Relaxed surfaces of PtGe (Pnma)

Miller indices refer to the conventional cell with roughly a = 5.8 Å, b = 3.7 Å, c = 6.1 Å. A slab's termination, or an adsorbate's site, needn't be the most stable one. Unless it was free, the lattice is the bulk crystal's, which may come from another functional.

A (011) slab with H added as an adsorbate (Ge12HPt12), relaxed in RPBE with the first 14 atoms held:
25
Lattice="5.8677 0 0 0 7.2753 0 0 0 22.8523" pbc="T T F"
Ge 4.029 0.843 5.847
Ge 4.772 4.481 5.847
Pt 5.826 2.304 6.963
Pt 2.976 5.941 6.963
Pt 3.003 3.023 7.107
Pt 5.798 6.66 7.107
Ge 1.86 0.848 7.783
Ge 1.074 4.486 7.783
Ge 4.692 2.653 9.155
Ge 4.11 6.29 9.155
Pt 2.867 1.102 10.132
Pt 0.067 4.74 10.132
Pt 5.801 0.579 10.22
Pt 3 4.217 10.22
Ge 1.172 2.678 11.177
Ge 1.765 6.296 11.178
Ge 4.744 0.845 12.534
Ge 3.968 4.477 12.58
Pt 0.04 5.947 13.244
Pt 2.847 2.317 13.28
Pt 0.024 3.034 13.378
Pt 2.882 6.641 13.397
Ge 1.054 0.84 14.34
Ge 1.799 4.497 14.547
H 0.819 0.838 15.88

A (011) slab with H added as an adsorbate (Ge12HPt12), relaxed in RPBE with the first 14 atoms held:
25
Lattice="5.8677 0 0 0 7.2753 0 0 0 22.8523" pbc="T T F"
Ge 4.029 0.843 5.847
Ge 4.772 4.481 5.847
Pt 5.826 2.304 6.963
Pt 2.976 5.941 6.963
Pt 3.003 3.023 7.107
Pt 5.798 6.66 7.107
Ge 1.86 0.848 7.783
Ge 1.074 4.486 7.783
Ge 4.692 2.653 9.155
Ge 4.11 6.29 9.155
Pt 2.867 1.102 10.132
Pt 0.067 4.74 10.132
Pt 5.801 0.579 10.22
Pt 3 4.217 10.22
Ge 1.764 6.309 11.192
Ge 1.175 2.668 11.254
Ge 4.078 4.499 12.531
Ge 4.84 0.875 12.569
Pt 2.893 2.324 13.19
Pt 0.124 5.988 13.247
Pt 2.95 6.664 13.358
Pt 0.057 3.072 13.589
Ge 1.166 0.838 14.502
Ge 1.961 4.482 14.547
H 5.294 3.3 15.051
